Relaxed structures from a DFT study of trifluoroacetylacetone (enol) adsorbed on Ru(0001), with a full layer of H in fcc hollows

They can include metastable forms and reference structures, such as a clean host or a free molecule. Learned potentials proposed many of the starting structures, and made any amorphous part.

A slab (C5F3H21O2Ru64), relaxed in r2SCAN+rVV10 with the first 32 atoms held:
95
Lattice="10.788 0 0 -5.394 9.3427 0 0 0 28" pbc="T T F"
Ru 0 1.557 5
Ru 2.697 1.557 5
Ru 5.394 1.557 5
Ru 8.091 1.557 5
Ru -1.349 3.893 5
Ru 1.349 3.893 5
Ru 4.045 3.893 5
Ru 6.743 3.893 5
Ru -2.697 6.229 5
Ru 0 6.229 5
Ru 2.697 6.229 5
Ru 5.394 6.229 5
Ru -4.045 8.564 5
Ru -1.349 8.564 5
Ru 1.349 8.564 5
Ru 4.045 8.564 5
Ru 1.349 0.779 7.126
Ru 4.045 0.779 7.126
Ru 6.743 0.779 7.126
Ru 9.44 0.779 7.126
Ru 0 3.114 7.126
Ru 2.697 3.114 7.126
Ru 5.394 3.114 7.126
Ru 8.091 3.114 7.126
Ru -1.349 5.45 7.126
Ru 1.349 5.45 7.126
Ru 4.045 5.45 7.126
Ru 6.743 5.45 7.126
Ru -2.697 7.786 7.126
Ru 0 7.786 7.126
Ru 2.697 7.786 7.126
Ru 5.394 7.786 7.126
Ru 0.005 1.554 9.232
Ru 2.702 1.554 9.234
Ru 5.399 1.555 9.232
Ru 8.096 1.555 9.233
Ru -1.344 3.89 9.232
Ru 1.353 3.89 9.23
Ru 4.051 3.89 9.231
Ru 6.748 3.89 9.232
Ru -2.692 6.226 9.233
Ru 0.005 6.225 9.23
Ru 2.702 6.226 9.232
Ru 5.399 6.226 9.232
Ru -4.041 8.561 9.233
Ru -1.344 8.562 9.234
Ru 1.354 8.562 9.231
Ru 4.051 8.562 9.232
Ru 1.355 0.773 11.336
Ru 4.053 0.774 11.34
Ru 6.751 0.775 11.336
Ru 9.447 0.774 11.338
Ru 0.006 3.111 11.337
Ru 2.705 3.111 11.335
Ru 5.402 3.11 11.338
Ru 8.1 3.111 11.338
Ru -1.341 5.445 11.336
Ru 1.355 5.447 11.336
Ru 4.054 5.447 11.337
Ru 6.751 5.447 11.338
Ru -2.69 7.78 11.338
Ru 0.007 7.782 11.334
Ru 2.704 7.782 11.337
Ru 5.403 7.782 11.339
H -1.335 2.331 12.376
H 1.355 2.334 12.361
H 4.056 2.341 12.37
H 6.748 2.33 12.376
H -2.687 4.669 12.375
H 0.013 4.665 12.375
H 2.707 4.672 12.368
H 5.403 4.663 12.375
H -4.042 6.999 12.376
H -1.332 6.999 12.363
H 1.36 7 12.367
H 4.056 7.001 12.374
H -2.685 9.339 12.362
H 0.014 9.33 12.367
H 2.706 9.337 12.374
H 5.399 9.331 12.374
H 2.062 3.273 14.47
F -0.105 6.667 14.854
F 0.969 8.55 14.942
H -3.5 9.135 14.896
O 1.67 0.778 14.956
O -2.439 7.951 14.951
C 2.813 1.403 15.12
C -1.419 8.637 15.132
C 4.004 0.707 15.184
H 3.677 3.354 15.222
H 4.935 1.238 15.318
C 2.703 2.873 15.259
C -0.103 7.882 15.403
H 2.219 3.108 16.212
F 0.058 7.733 16.732

A slab (C5F3H21O2Ru64), relaxed in r2SCAN+rVV10 with the first 32 atoms held:
95
Lattice="10.788 0 0 -5.394 9.3427 0 0 0 28" pbc="T T F"
Ru 0 1.557 5
Ru 2.697 1.557 5
Ru 5.394 1.557 5
Ru 8.091 1.557 5
Ru -1.349 3.893 5
Ru 1.349 3.893 5
Ru 4.045 3.893 5
Ru 6.743 3.893 5
Ru -2.697 6.229 5
Ru 0 6.229 5
Ru 2.697 6.229 5
Ru 5.394 6.229 5
Ru -4.045 8.564 5
Ru -1.349 8.564 5
Ru 1.349 8.564 5
Ru 4.045 8.564 5
Ru 1.349 0.779 7.126
Ru 4.045 0.779 7.126
Ru 6.743 0.779 7.126
Ru 9.44 0.779 7.126
Ru 0 3.114 7.126
Ru 2.697 3.114 7.126
Ru 5.394 3.114 7.126
Ru 8.091 3.114 7.126
Ru -1.349 5.45 7.126
Ru 1.349 5.45 7.126
Ru 4.045 5.45 7.126
Ru 6.743 5.45 7.126
Ru -2.697 7.786 7.126
Ru 0 7.786 7.126
Ru 2.697 7.786 7.126
Ru 5.394 7.786 7.126
Ru 0.005 1.554 9.231
Ru 2.702 1.555 9.234
Ru 5.399 1.554 9.232
Ru 8.096 1.555 9.233
Ru -1.344 3.89 9.232
Ru 1.354 3.89 9.233
Ru 4.051 3.891 9.232
Ru 6.748 3.89 9.231
Ru -2.692 6.226 9.23
Ru 0.005 6.226 9.231
Ru 2.702 6.226 9.233
Ru 5.399 6.226 9.232
Ru -4.041 8.562 9.233
Ru -1.343 8.561 9.232
Ru 1.354 8.562 9.233
Ru 4.051 8.561 9.232
Ru 1.355 0.774 11.339
Ru 4.056 0.776 11.336
Ru 6.749 0.774 11.338
Ru 9.448 0.775 11.338
Ru 0.008 3.11 11.334
Ru 2.704 3.112 11.337
Ru 5.402 3.111 11.337
Ru 8.098 3.11 11.337
Ru -1.342 5.445 11.336
Ru 1.359 5.446 11.336
Ru 4.052 5.445 11.338
Ru 6.751 5.444 11.337
Ru -2.688 7.78 11.335
Ru 0.009 7.782 11.338
Ru 2.704 7.781 11.338
Ru 5.4 7.782 11.339
H -1.342 2.325 12.371
H 1.357 2.337 12.364
H 4.06 2.334 12.366
H 6.751 2.33 12.375
H -2.685 4.665 12.376
H 0.002 4.666 12.359
H 2.711 4.67 12.372
H 5.405 4.664 12.374
H -4.039 7 12.37
H -1.335 7 12.372
H 1.358 7.005 12.374
H 4.057 7.002 12.375
H -5.388 9.333 12.377
H -2.689 9.334 12.358
H 0.016 9.333 12.374
H 2.708 9.339 12.373
H -2.545 7.82 14.479
H 3.825 1.819 14.931
F -0.383 3.401 14.902
F 1.092 4.992 14.889
O 3.822 0.809 14.989
O 3.058 3.211 14.984
C 2.57 0.457 15.17
C 1.567 1.403 15.25
C 1.912 2.773 15.175
H -4.105 8.095 15.298
C -3.046 8.341 15.298
H 0.542 1.097 15.393
C 0.793 3.805 15.416
H -2.59 7.988 16.227
F 0.615 3.973 16.74

A slab (C5F3H21O2Ru64), relaxed in r2SCAN+rVV10 with the first 32 atoms held:
95
Lattice="10.788 0 0 -5.394 9.3427 0 0 0 28" pbc="T T F"
Ru 0 1.557 5
Ru 2.697 1.557 5
Ru 5.394 1.557 5
Ru 8.091 1.557 5
Ru -1.349 3.893 5
Ru 1.349 3.893 5
Ru 4.045 3.893 5
Ru 6.743 3.893 5
Ru -2.697 6.229 5
Ru 0 6.229 5
Ru 2.697 6.229 5
Ru 5.394 6.229 5
Ru -4.045 8.564 5
Ru -1.349 8.564 5
Ru 1.349 8.564 5
Ru 4.045 8.564 5
Ru 1.349 0.779 7.126
Ru 4.045 0.779 7.126
Ru 6.743 0.779 7.126
Ru 9.44 0.779 7.126
Ru 0 3.114 7.126
Ru 2.697 3.114 7.126
Ru 5.394 3.114 7.126
Ru 8.091 3.114 7.126
Ru -1.349 5.45 7.126
Ru 1.349 5.45 7.126
Ru 4.045 5.45 7.126
Ru 6.743 5.45 7.126
Ru -2.697 7.786 7.126
Ru 0 7.786 7.126
Ru 2.697 7.786 7.126
Ru 5.394 7.786 7.126
Ru 0.005 1.554 9.233
Ru 2.702 1.555 9.235
Ru 5.399 1.555 9.231
Ru 8.097 1.555 9.232
Ru -1.344 3.89 9.232
Ru 1.354 3.89 9.234
Ru 4.051 3.89 9.232
Ru 6.747 3.89 9.233
Ru -2.693 6.226 9.231
Ru 0.004 6.226 9.23
Ru 2.702 6.226 9.232
Ru 5.399 6.226 9.232
Ru -4.041 8.562 9.234
Ru -1.344 8.561 9.231
Ru 1.354 8.562 9.232
Ru 4.051 8.561 9.232
Ru 1.354 0.774 11.337
Ru 4.053 0.774 11.334
Ru 6.751 0.775 11.337
Ru 9.449 0.775 11.339
Ru 0.007 3.11 11.338
Ru 2.703 3.11 11.34
Ru 5.403 3.111 11.338
Ru 8.1 3.11 11.338
Ru -1.342 5.446 11.335
Ru 1.357 5.446 11.334
Ru 4.053 5.447 11.338
Ru 6.751 5.447 11.338
Ru -2.689 7.78 11.337
Ru 0.007 7.78 11.335
Ru 2.705 7.781 11.338
Ru 5.401 7.782 11.339
H -1.34 2.327 12.375
H 1.356 2.339 12.363
H 4.061 2.329 12.368
H 6.75 2.33 12.376
H -2.685 4.665 12.374
H 0.005 4.665 12.361
H 2.706 4.675 12.369
H 5.402 4.662 12.376
H -4.033 7.005 12.376
H -1.335 7.002 12.376
H 1.359 7.008 12.366
H 4.054 7 12.376
H -2.68 9.331 12.362
H 0.015 9.332 12.367
H 2.706 9.338 12.373
H 5.395 9.333 12.374
H 4.654 1.117 14.653
F 0.59 5.786 14.758
H -1.767 9.002 14.816
O 1.467 0.964 14.907
H 0.539 2.137 14.952
C 2.583 1.504 15.065
O 0.347 3.151 15.062
C 3.815 0.665 15.185
C 2.691 2.935 15.18
C 1.541 3.665 15.198
F 2.716 5.717 15.181
H 3.65 3.418 15.292
C 1.534 5.159 15.468
H 4.095 0.606 16.242
F 1.277 5.387 16.769

A slab (C5F3H21O2Ru64), relaxed in rev-vdW-DF2 with the first 32 atoms held:
95
Lattice="10.8452 0 0 -5.4226 9.3922 0 0 0 28.1484" pbc="T T F"
Ru 0 1.565 5.027
Ru 2.711 1.565 5.027
Ru 5.423 1.565 5.027
Ru 8.134 1.565 5.027
Ru -1.356 3.914 5.027
Ru 1.356 3.914 5.027
Ru 4.066 3.914 5.027
Ru 6.779 3.914 5.027
Ru -2.711 6.262 5.027
Ru 0 6.262 5.027
Ru 2.711 6.262 5.027
Ru 5.423 6.262 5.027
Ru -4.066 8.609 5.027
Ru -1.356 8.609 5.027
Ru 1.356 8.609 5.027
Ru 4.066 8.609 5.027
Ru 1.356 0.783 7.164
Ru 4.066 0.783 7.164
Ru 6.779 0.783 7.164
Ru 9.49 0.783 7.164
Ru 0 3.131 7.164
Ru 2.711 3.131 7.164
Ru 5.423 3.131 7.164
Ru 8.134 3.131 7.164
Ru -1.356 5.479 7.164
Ru 1.356 5.479 7.164
Ru 4.066 5.479 7.164
Ru 6.779 5.479 7.164
Ru -2.711 7.827 7.164
Ru 0 7.827 7.164
Ru 2.711 7.827 7.164
Ru 5.423 7.827 7.164
Ru 0.005 1.562 9.281
Ru 2.717 1.562 9.282
Ru 5.428 1.563 9.28
Ru 8.139 1.563 9.281
Ru -1.351 3.91 9.28
Ru 1.36 3.911 9.279
Ru 4.072 3.91 9.28
Ru 6.784 3.911 9.281
Ru -2.706 6.259 9.281
Ru 0.005 6.258 9.279
Ru 2.717 6.259 9.281
Ru 5.428 6.258 9.28
Ru -4.062 8.606 9.281
Ru -1.351 8.607 9.281
Ru 1.361 8.607 9.28
Ru 4.072 8.607 9.281
Ru 1.361 0.777 11.394
Ru 4.074 0.778 11.398
Ru 6.786 0.779 11.395
Ru 9.496 0.778 11.397
Ru 0.005 3.128 11.396
Ru 2.719 3.127 11.393
Ru 5.43 3.127 11.397
Ru 8.142 3.127 11.397
Ru -1.349 5.475 11.394
Ru 1.362 5.475 11.394
Ru 4.074 5.476 11.396
Ru 6.786 5.475 11.397
Ru -2.704 7.822 11.396
Ru 0.007 7.823 11.392
Ru 2.718 7.823 11.395
Ru 5.431 7.823 11.398
H -1.344 2.344 12.443
H 1.362 2.345 12.432
H 4.076 2.347 12.439
H 6.784 2.342 12.443
H -2.702 4.694 12.442
H 0.01 4.691 12.442
H 2.72 4.694 12.438
H 5.431 4.689 12.442
H -4.06 7.038 12.443
H -1.342 7.037 12.435
H 1.365 7.038 12.434
H 4.076 7.038 12.442
H -5.416 9.383 12.443
H -2.699 9.386 12.433
H 0.012 9.38 12.438
H 2.72 9.387 12.442
H 2.148 3.14 14.56
F 0.074 6.657 15.007
O 1.75 0.613 15.128
O -2.321 7.871 15.139
F 1.093 8.587 15.139
H -3.411 9.013 15.076
C 2.877 1.279 15.293
C -1.312 8.59 15.318
C 4.095 0.616 15.366
C 2.724 2.752 15.415
H 5.015 1.179 15.501
H 3.696 3.257 15.461
C 0.032 7.87 15.585
H 2.146 2.987 16.322
F 0.193 7.697 16.924

A slab (C5F3H21O2Ru64), relaxed in vdW-DF2 with the first 32 atoms held:
95
Lattice="11.1785 0 0 -5.5893 9.6809 0 0 0 29.0136" pbc="T T F"
Ru 0 1.613 5.181
Ru 2.795 1.613 5.181
Ru 5.589 1.613 5.181
Ru 8.384 1.613 5.181
Ru -1.398 4.034 5.181
Ru 1.398 4.034 5.181
Ru 4.191 4.034 5.181
Ru 6.987 4.034 5.181
Ru -2.795 6.455 5.181
Ru 0 6.455 5.181
Ru 2.795 6.455 5.181
Ru 5.589 6.455 5.181
Ru -4.191 8.874 5.181
Ru -1.398 8.874 5.181
Ru 1.398 8.874 5.181
Ru 4.191 8.874 5.181
Ru 1.398 0.807 7.384
Ru 4.191 0.807 7.384
Ru 6.987 0.807 7.384
Ru 9.782 0.807 7.384
Ru 0 3.227 7.384
Ru 2.795 3.227 7.384
Ru 5.589 3.227 7.384
Ru 8.384 3.227 7.384
Ru -1.398 5.647 7.384
Ru 1.398 5.647 7.384
Ru 4.191 5.647 7.384
Ru 6.987 5.647 7.384
Ru -2.795 8.068 7.384
Ru 0 8.068 7.384
Ru 2.795 8.068 7.384
Ru 5.589 8.068 7.384
Ru 0.006 1.611 9.566
Ru 2.8 1.61 9.566
Ru 5.596 1.611 9.565
Ru 8.39 1.611 9.567
Ru -1.392 4.03 9.566
Ru 1.402 4.031 9.564
Ru 4.198 4.031 9.565
Ru 6.993 4.031 9.566
Ru 0.005 6.45 9.564
Ru -2.789 6.451 9.567
Ru 2.801 6.451 9.566
Ru 5.595 6.451 9.566
Ru -4.186 8.871 9.567
Ru -1.392 8.872 9.566
Ru 1.404 8.872 9.565
Ru 4.198 8.872 9.566
Ru 1.403 0.803 11.747
Ru 4.199 0.803 11.746
Ru 6.994 0.804 11.746
Ru 9.787 0.803 11.749
Ru 0.006 3.225 11.748
Ru 2.801 3.225 11.743
Ru 5.597 3.224 11.748
Ru 8.391 3.224 11.748
Ru -1.39 5.645 11.747
Ru 1.403 5.644 11.746
Ru 4.199 5.645 11.747
Ru 6.994 5.644 11.748
Ru -2.787 8.063 11.747
Ru 0.006 8.064 11.741
Ru 2.802 8.064 11.746
Ru 5.597 8.065 11.749
H 2.805 0 12.762
H -1.389 2.418 12.771
H 1.405 2.422 12.765
H 4.198 2.42 12.766
H 6.99 2.417 12.772
H -2.788 4.839 12.77
H 0.007 4.84 12.772
H 2.801 4.839 12.768
H 5.595 4.834 12.771
H -4.188 7.257 12.772
H -1.387 7.257 12.764
H 1.404 7.257 12.761
H 4.199 7.256 12.77
H -5.584 9.676 12.772
H 0.006 9.673 12.764
H 2.8 9.678 12.771
H 2.491 3.33 15.049
F 0.285 7.117 15.421
F 1.256 9.101 15.526
O 1.996 0.817 15.636
O -2.157 8.274 15.613
H -3.406 9.52 15.57
C 3.168 1.45 15.798
C -1.174 9.022 15.788
C 4.37 0.771 15.861
C 3.036 2.938 15.911
H 5.284 1.332 15.988
H 4.011 3.42 15.972
C 0.215 8.341 16.011
H 2.452 3.189 16.802
F 0.434 8.168 17.36

The free adsorbate (C5F3H5O2), relaxed in vdW-DF2:
15
C5F3H5O2
C -0.98 2.38 -0.114
C -0.894 0.884 -0.064
O -2.086 0.275 -0.103
C 0.292 0.179 0.012
C 0.285 -1.251 0.051
O -0.739 -1.965 0.026
C 1.646 -2.007 0.13
F 1.794 -2.84 -0.945
F 2.73 -1.159 0.146
F 1.707 -2.769 1.264
H -1.499 2.689 -1.024
H -1.569 2.743 0.732
H 0.007 2.834 -0.088
H 1.226 0.717 0.041
H -1.921 -0.711 -0.063
